Relaxed surfaces of Zr5B8PbCd4 (R3m)

Miller indices refer to the conventional cell with roughly a = 3.2 Å, c = 87.9 Å. A slab's termination, or an adsorbate's site, needn't be the most stable one. Unless it was free, the lattice is the bulk crystal's, which may come from another functional.

A (01-18) slab (32 B, 16 Cd, 4 Pb and 20 Zr atoms), relaxed in r2SCAN with the first 28 atoms held:
72
Lattice="3.2019 0 0 0 30.1283 0 0 0 25.8295" pbc="T T F"
B 0 0.147 11.104
B 1.601 26.625 11.133
B 1.601 19.316 11.189
Cd 1.601 12.457 11.36
Zr 0 24.685 11.595
Cd 0 9.907 11.668
B 1.601 30.057 12.002
B 0 19.083 12.084
B 1.601 22.744 12.057
Pb 0 4.306 12.157
Zr 0 28.11 12.463
Zr 1.601 17.215 12.565
Cd 0 14.557 12.845
Cd 0 7.148 12.876
B 1.601 26.17 12.925
B 0 22.516 12.953
Zr 0 1.346 13.314
Zr 1.601 20.576 13.415
B 0 25.945 13.821
B 1.601 29.595 13.792
B 0 18.635 13.878
Cd 0 11.777 14.048
Zr 1.601 24.004 14.283
Cd 1.601 9.226 14.356
B 0 22.063 14.745
B 0 29.376 14.69
Pb 1.601 3.626 14.845
B 1.601 18.402 14.772
Cd 1.601 11.556 7.683
Zr 0 2.4 7.84
B 1.601 27.352 7.906
Zr 1.601 21.866 8.159
Cd 0 13.809 8.357
B 0 27.242 8.395
B 1.601 0.893 8.577
Cd 0 9.391 8.644
B 0 20.109 8.646
Pb 1.601 4.85 8.911
Zr 1.601 25.268 8.958
B 0 0.62 9.35
B 1.601 19.786 9.355
B 0 23.367 9.416
Zr 1.601 28.803 9.768
Zr 0 17.978 9.885
Cd 1.601 7.513 10.215
Cd 1.601 15.316 10.184
B 0 26.834 10.237
B 1.601 23.145 10.278
Zr 1.601 2.071 10.674
Zr 0 21.266 10.794
Zr 1.601 27.422 15.084
Zr 0 16.496 15.194
Cd 1.601 13.858 15.509
B 1.601 21.847 15.64
B 0 25.538 15.6
Zr 1.601 0.594 16.07
Zr 0 19.86 16.123
B 1.601 17.893 16.534
B 1.601 25.316 16.462
B 0 28.88 16.522
Cd 0 8.264 16.753
Zr 0 23.406 16.917
Cd 1.601 5.758 17.016
Cd 1.601 10.92 17.033
B 1.601 28.544 17.242
B 0 17.57 17.301
B 1.601 21.431 17.486
Zr 0 26.808 17.722
Pb 0 2.926 17.798
Zr 1.601 16.02 18
B 0 21.327 17.973
Cd 0 13.314 18.096

A (0 1 -1 14) slab (40 B, 20 Cd, 5 Pb and 25 Zr atoms), relaxed in r2SCAN with the first 32 atoms held:
90
Lattice="3.2019 0 0 0 31.9451 0 0 0 27.5567" pbc="T T F"
B 1.601 24.201 11.476
Cd 1.601 11.643 11.978
B 1.601 16.232 11.99
Pb 0 0.531 12.11
Zr 0 14.31 12.149
B 0 23.827 12.322
Zr 1.601 21.837 12.451
Cd 0 6.134 12.57
B 0 19.845 12.58
Cd 1.601 8.7 12.696
Zr 0 29.363 12.753
B 1.601 27.431 12.907
Cd 0 3.211 13.298
B 1.601 19.471 13.425
Zr 0 17.48 13.554
B 1.601 15.49 13.683
B 0 27.064 13.756
Zr 1.601 25.067 13.882
B 0 23.077 14.012
Cd 0 10.52 14.514
B 0 15.109 14.525
Pb 1.601 31.353 14.645
Zr 1.601 13.187 14.685
B 1.601 22.704 14.857
Zr 0 20.713 14.986
Cd 1.601 5.011 15.106
B 1.601 18.722 15.115
Cd 0 7.577 15.232
Zr 1.601 28.24 15.288
B 0 26.307 15.443
Cd 1.601 2.088 15.833
B 0 18.347 15.96
Cd 0 8.148 7.403
Zr 0 31.231 7.461
Cd 1.601 10.687 7.793
B 0 21.842 7.82
B 1.601 29.635 7.989
Cd 0 5.259 8.173
B 1.601 21.656 8.269
Zr 0 19.582 8.523
B 0 29.233 8.702
B 1.601 17.744 8.797
Zr 1.601 27.24 8.845
Pb 1.601 1.607 8.86
B 0 25.416 9.111
Cd 0 12.771 9.307
B 0 17.329 9.445
Zr 1.601 15.469 9.649
B 1.601 24.988 9.795
Zr 0 22.991 9.893
Cd 1.601 7.185 10.014
B 1.601 20.935 10.032
Zr 1.601 30.505 10.218
Cd 0 9.763 10.287
B 0 28.532 10.371
Cd 1.601 4.097 10.658
B 0 20.574 10.874
Zr 1.601 18.604 11.076
B 0 16.603 11.17
B 1.601 28.169 11.208
Zr 0 26.193 11.414
Zr 1.601 16.368 16.086
B 0 14.379 16.232
B 1.601 25.924 16.285
Zr 0 23.92 16.352
B 1.601 21.961 16.55
Cd 1.601 9.408 17.066
B 1.601 13.996 17.053
Zr 0 12.058 17.224
B 0 21.584 17.384
Zr 1.601 19.578 17.458
Pb 0 30.034 17.565
Cd 0 3.969 17.735
B 0 17.62 17.657
Zr 0 26.957 17.898
B 1.601 25.088 18.021
Cd 0 0.997 18.18
Cd 1.601 6.431 18.195
B 1.601 17.262 18.468
Zr 0 15.253 18.586
B 1.601 13.306 18.749
B 0 24.619 18.665
Zr 1.601 22.784 18.916
B 0 20.801 19.092
B 0 12.882 19.461
Cd 0 8.612 19.592
B 1.601 20.355 19.754
Zr 1.601 11.243 19.929
Zr 0 18.565 19.956
Pb 1.601 28.646 20.198

A (0 1 -1 11) slab (32 B, 16 Cd, 4 Pb and 20 Zr atoms), relaxed in r2SCAN with the first 27 atoms held:
72
Lattice="3.2019 0 0 1.601 30.9259 0 0 0 25.3179" pbc="T T F"
B 1.601 22.872 11.124
Zr 1.601 28.424 11.1
Cd 3.202 3.317 11.168
B 3.202 15.275 11.416
Zr 3.202 20.899 11.416
B 3.202 26.511 11.412
Zr 1.601 13.373 11.732
B 1.601 18.925 11.708
Cd 3.202 10.701 11.781
B 1.601 26.215 12.288
B 3.202 18.62 12.58
Zr 3.202 24.236 12.578
Cd 3.202 7.826 12.738
Cd 1.601 5.259 12.822
Pb 3.202 30.563 12.823
Zr 1.601 16.647 12.872
B 1.601 22.263 12.87
B 3.202 14.674 13.164
B 3.202 21.96 13.743
Zr 3.202 27.513 13.718
Cd 1.601 2.406 13.787
B 1.601 14.364 14.035
Zr 1.601 19.987 14.035
B 1.601 25.6 14.031
B 3.202 18.013 14.326
Cd 1.601 9.789 14.4
Zr 3.202 12.461 14.351
Pb 1.601 1.131 7.056
Cd 1.601 6.881 7.396
Cd 3.202 9.421 7.734
Zr 1.601 18.374 7.752
B 1.601 23.878 7.975
B 3.202 16.581 8.088
Cd 1.601 3.915 8.246
Zr 3.202 29.126 8.335
B 3.202 23.723 8.449
B 1.601 16.197 8.767
Zr 1.601 21.706 8.841
B 1.601 27.491 8.915
Cd 1.601 11.616 9.022
Zr 3.202 14.346 9.14
B 3.202 19.77 9.128
B 3.202 27.137 9.65
Pb 3.202 0.549 9.907
Zr 1.601 25.167 9.944
Cd 3.202 6.019 9.952
B 1.601 19.476 9.969
B 3.202 23.154 10.248
Cd 1.601 8.598 10.278
Zr 3.202 17.558 10.322
B 1.601 15.583 10.57
B 3.202 25.29 14.876
Zr 1.601 23.318 15.13
B 1.601 17.729 15.2
Cd 3.202 4.426 15.499
Zr 3.202 15.723 15.507
B 3.202 21.4 15.479
Cd 1.601 6.912 15.776
B 1.601 13.753 15.765
Pb 1.601 29.455 15.847
Cd 3.202 1.456 16.158
B 1.601 21.103 16.318
Zr 1.601 26.476 16.315
B 3.202 13.388 16.518
Zr 3.202 19.168 16.608
B 3.202 24.655 16.708
Cd 3.202 9.168 16.999
B 1.601 17.158 17.003
Zr 1.601 11.809 17.117
B 1.601 24.263 17.378
B 3.202 17.008 17.481
Zr 3.202 22.472 17.704

A (0 1 -1 11) slab (32 B, 16 Cd, 4 Pb and 20 Zr atoms), relaxed in r2SCAN with the first 37 atoms held:
72
Lattice="3.2019 0 0 1.601 30.9259 0 0 0 28.7751" pbc="T T F"
Pb 3.202 7.842 11.842
Cd 3.202 13.464 11.842
Cd 1.601 16.031 11.757
Zr 3.202 24.852 11.891
B 3.202 30.468 11.889
B 1.601 22.879 12.183
Zr 3.202 4.792 12.738
Cd 3.202 10.61 12.806
B 1.601 30.165 12.762
B 1.601 2.879 13.05
B 3.202 22.568 13.054
Zr 3.202 28.192 13.054
B 1.601 26.218 13.345
Cd 3.202 17.994 13.419
Zr 1.601 20.666 13.37
B 3.202 2.583 13.926
Zr 1.601 0.603 14.216
B 3.202 25.914 14.218
Cd 3.202 15.12 14.376
Pb 1.601 6.93 14.461
Cd 1.601 12.552 14.46
Zr 1.601 23.94 14.51
B 1.601 29.557 14.508
B 3.202 21.967 14.802
Zr 1.601 3.88 15.356
Cd 1.601 9.699 15.425
B 3.202 29.254 15.381
B 3.202 1.967 15.669
B 1.601 21.657 15.673
Zr 1.601 27.28 15.673
Cd 1.601 17.082 16.037
Zr 3.202 19.755 15.989
B 3.202 25.306 15.964
B 1.601 1.671 16.545
B 1.601 25.002 16.837
Zr 1.601 30.618 16.835
Cd 1.601 14.208 16.994
Zr 3.202 6.269 7.376
B 1.601 4.691 7.973
Pb 1.601 8.67 8.647
B 3.202 4.33 8.699
Zr 1.601 2.347 9.014
B 3.202 0.541 9.425
B 1.601 0.142 10.121
Zr 1.601 5.714 10.145
Cd 1.601 11.226 10.266
B 3.202 3.759 10.427
Zr 1.601 29.073 10.446
B 3.202 27.263 10.85
B 1.601 3.468 11.29
B 1.601 26.837 11.547
Zr 3.202 1.519 11.649
Cd 3.202 11.687 17.002
Zr 3.202 23.023 17.076
B 3.202 28.629 17.183
Pb 3.202 5.881 17.28
B 1.601 21.075 17.436
B 1.601 28.209 17.879
Cd 3.202 8.679 18.225
B 3.202 20.775 18.297
Zr 3.202 26.39 18.281
Cd 3.202 16.195 18.618
Zr 1.601 18.845 18.589
B 1.601 24.392 18.612
B 3.202 23.991 19.308
Cd 1.601 10.792 19.532
Zr 1.601 22.18 19.72
Cd 3.202 13.285 19.946
B 3.202 20.191 20.023
B 1.601 19.803 20.755
Cd 1.601 15.554 21.184
Zr 3.202 18.217 21.352

A (01-15) slab (32 B, 16 Cd, 4 Pb and 20 Zr atoms), relaxed in r2SCAN with the first 38 atoms held:
72
Lattice="3.2019 0 0 1.601 29.5701 0 0 0 29.1393" pbc="T T F"
Zr 1.601 1.324 11.789
B 1.601 25.513 11.873
Cd 1.601 15.206 12.114
B 3.202 21.87 12.232
Zr 1.601 4.751 12.331
B 1.601 29.005 12.426
Cd 3.202 12.694 12.652
B 3.202 25.368 12.786
Zr 1.601 20.054 12.881
B 3.202 2.924 12.978
B 3.202 28.861 13.339
Cd 3.202 17.432 13.402
Zr 1.601 23.478 13.423
Pb 3.202 7.161 13.648
B 1.601 2.788 13.892
Zr 1.601 26.971 13.975
Cd 3.202 10.057 14.106
B 3.202 21.588 14.059
Zr 3.202 0.891 14.528
B 3.202 25.08 14.612
Cd 3.202 14.773 14.853
B 1.601 21.436 14.971
Zr 3.202 4.318 15.07
B 3.202 28.571 15.164
Cd 1.601 12.261 15.391
B 1.601 24.935 15.525
Zr 3.202 19.62 15.62
B 1.601 2.491 15.717
Cd 1.601 16.999 16.141
B 1.601 28.428 16.078
Zr 3.202 23.045 16.162
Pb 1.601 6.728 16.387
B 3.202 2.354 16.631
Zr 3.202 26.538 16.714
Cd 1.601 9.623 16.845
B 1.601 21.154 16.798
Zr 1.601 0.458 17.267
B 1.601 24.646 17.351
B 3.202 3.59 7.852
B 1.601 3.541 8.339
Zr 3.202 1.582 9.077
Zr 3.202 5.115 9.558
B 3.202 29.462 9.834
B 1.601 3.307 10.225
Pb 1.601 7.641 10.419
B 1.601 29.227 10.583
B 3.202 3.182 11.129
Zr 3.202 27.322 11.255
Cd 1.601 10.379 11.517
B 1.601 21.961 11.688
Cd 1.601 14.337 17.7
B 3.202 20.996 17.686
Zr 1.601 3.853 17.784
Cd 3.202 11.841 18.027
B 1.601 28.155 17.952
B 3.202 24.528 18.255
Zr 1.601 19.21 18.425
B 3.202 27.885 18.709
Cd 3.202 16.589 18.833
Zr 1.601 22.614 18.835
Pb 3.202 6 19.396
Zr 1.601 26.131 19.427
B 3.202 20.788 19.539
Cd 3.202 8.929 19.853
B 3.202 24.246 20.112
B 1.601 20.669 20.423
Cd 1.601 11.294 20.627
Cd 3.202 13.852 20.642
B 1.601 23.987 20.859
Zr 3.202 18.92 21.134
Cd 1.601 16.286 21.496
Zr 3.202 22.297 21.524

A (0 1 -1 17) slab (40 B, 20 Cd, 5 Pb and 25 Zr atoms), relaxed in r2SCAN with the first 35 atoms held:
90
Lattice="3.2019 0 0 1.601 33.1654 0 0 0 27.2596" pbc="T T F"
B 3.202 9.664 11.476
Zr 1.601 11.659 11.499
B 3.202 13.654 11.523
B 3.202 21.63 11.616
Zr 1.601 23.568 11.609
Cd 1.601 4.646 11.925
Cd 1.601 32.273 12.094
Zr 3.202 7.292 12.299
B 1.601 9.22 12.287
Cd 1.601 1.656 12.415
B 1.601 17.205 12.384
Zr 3.202 19.199 12.407
B 1.601 21.199 12.434
Cd 1.601 29.303 12.595
B 3.202 12.778 13.151
Zr 1.601 14.773 13.175
B 3.202 16.768 13.198
Pb 3.202 25.408 13.648
B 1.601 8.351 13.918
Zr 3.202 10.345 13.941
B 1.601 12.34 13.965
B 1.601 20.316 14.058
Zr 3.202 22.255 14.051
Cd 3.202 3.332 14.367
Cd 3.202 30.959 14.536
Zr 1.601 5.978 14.741
B 3.202 7.907 14.729
B 3.202 15.891 14.826
Zr 1.601 17.885 14.849
Cd 3.202 0.343 14.857
B 3.202 19.885 14.876
Cd 3.202 27.989 15.037
B 1.601 11.464 15.593
Zr 3.202 13.46 15.617
B 1.601 15.454 15.64
Zr 3.202 21.656 7.601
Pb 3.202 27.39 7.613
B 1.601 19.855 7.675
Cd 1.601 30.019 7.701
Cd 3.202 32.455 8.006
Zr 1.601 17.347 8.313
B 3.202 19.361 8.301
B 3.202 15.5 8.433
B 1.601 14.98 9.049
Zr 3.202 24.698 9.014
Zr 3.202 12.98 9.075
Cd 1.601 3.533 9.169
B 1.601 11.067 9.16
B 1.601 22.84 9.196
Cd 3.202 6.009 9.382
Cd 3.202 1.089 9.715
B 3.202 10.583 9.785
Zr 1.601 8.705 9.86
B 3.202 18.469 9.942
Zr 1.601 20.477 10.033
B 3.202 22.44 9.982
Cd 3.202 30.415 10.302
B 1.601 14.08 10.704
B 1.601 18.039 10.747
Zr 3.202 16.069 10.784
Pb 1.601 26.801 10.792
Zr 1.601 9.046 16.326
Pb 1.601 23.928 16.324
B 3.202 7.067 16.372
B 3.202 11.039 16.408
B 3.202 18.967 16.517
Zr 1.601 20.886 16.514
Cd 1.601 2.076 16.819
Cd 1.601 29.919 16.966
Zr 3.202 4.693 17.179
B 1.601 6.64 17.175
B 1.601 14.496 17.281
Zr 3.202 16.487 17.321
B 1.601 18.531 17.326
Cd 1.601 26.656 17.265
Cd 3.202 32.29 17.712
B 3.202 13.996 17.94
B 3.202 10.147 18.056
Zr 1.601 12.153 18.054
B 1.601 9.647 18.683
B 1.601 5.804 18.787
Zr 3.202 7.804 18.812
Zr 3.202 19.6 18.922
B 1.601 17.631 19.022
Pb 3.202 22.596 19.007
Cd 3.202 28.361 19.052
Cd 3.202 1.076 19.338
B 3.202 5.309 19.454
B 3.202 17.401 19.469
Zr 1.601 3.668 19.824

A (1 0 -1 16) slab (40 B, 20 Cd, 5 Pb and 25 Zr atoms), relaxed in r2SCAN with the first 31 atoms held:
90
Lattice="3.2019 0 0 0 32.7376 0 0 0 26.8129" pbc="T T F"
Pb 0 2.71 11.548
B 0 18.814 11.682
Zr 1.601 20.815 11.705
B 0 22.81 11.731
B 0 30.793 11.833
Zr 1.601 32.723 11.891
Cd 0 9.117 12.448
B 1.601 23.227 12.556
Zr 0 25.223 12.581
B 1.601 27.216 12.608
Cd 1.601 6.578 12.697
Cd 1.601 14.65 12.755
Cd 0 12.091 13.014
Zr 1.601 17.722 13.271
B 0 19.655 13.328
B 0 27.635 13.432
Zr 1.601 29.628 13.459
B 0 31.621 13.486
Pb 1.601 3.963 14.021
B 1.601 20.067 14.156
Zr 0 22.068 14.179
B 1.601 24.063 14.205
B 1.601 32.046 14.306
Zr 0 1.238 14.365
Cd 1.601 10.37 14.922
B 0 24.48 15.029
Zr 1.601 26.475 15.055
B 0 28.469 15.082
Cd 0 7.831 15.171
Cd 0 15.902 15.228
Cd 1.601 13.343 15.488
Cd 0 6.627 7.413
Cd 1.601 12.247 7.645
Zr 0 22.686 7.647
Cd 0 9.661 7.817
B 1.601 20.915 7.761
B 1.601 24.616 7.838
Cd 1.601 4.094 8.1
Zr 1.601 15.413 8.178
B 0 25.095 8.447
B 0 17.07 8.539
Zr 1.601 27.101 8.547
Pb 1.601 1.175 8.636
B 0 28.979 8.701
Zr 0 19.609 9.122
B 1.601 17.553 9.208
B 1.601 21.614 9.326
B 1.601 29.47 9.314
Zr 0 31.349 9.409
Cd 1.601 7.991 9.877
Cd 0 13.468 10.12
B 0 22.004 10.115
B 0 25.975 10.132
Zr 1.601 23.982 10.17
Cd 0 5.45 10.378
Cd 1.601 10.904 10.542
Zr 0 16.461 10.825
B 1.601 18.417 10.835
B 1.601 26.394 10.948
Zr 0 28.364 11.048
B 1.601 30.36 11.026
Zr 0 18.997 15.788
B 1.601 20.926 15.81
B 1.601 28.878 15.92
Zr 0 30.884 15.871
B 1.601 0.135 15.975
B 0 21.358 16.614
Zr 1.601 23.339 16.595
B 0 25.311 16.647
B 0 0.57 16.787
Zr 1.601 2.53 16.814
Pb 0 5.353 16.835
B 1.601 25.711 17.433
Cd 0 11.515 17.575
Zr 0 27.724 17.638
B 1.601 29.766 17.577
Cd 1.601 17.116 17.717
Cd 0 14.494 18.007
Cd 1.601 9.022 18.128
Zr 1.601 20.359 18.18
B 0 30.276 18.208
B 0 22.233 18.318
B 0 1.371 18.448
Zr 1.601 32.101 18.381
B 1.601 22.687 18.932
B 1.601 26.415 18.998
B 1.601 1.864 19.101
Zr 0 24.642 19.109
Zr 0 3.546 19.49
Pb 1.601 6.363 19.619
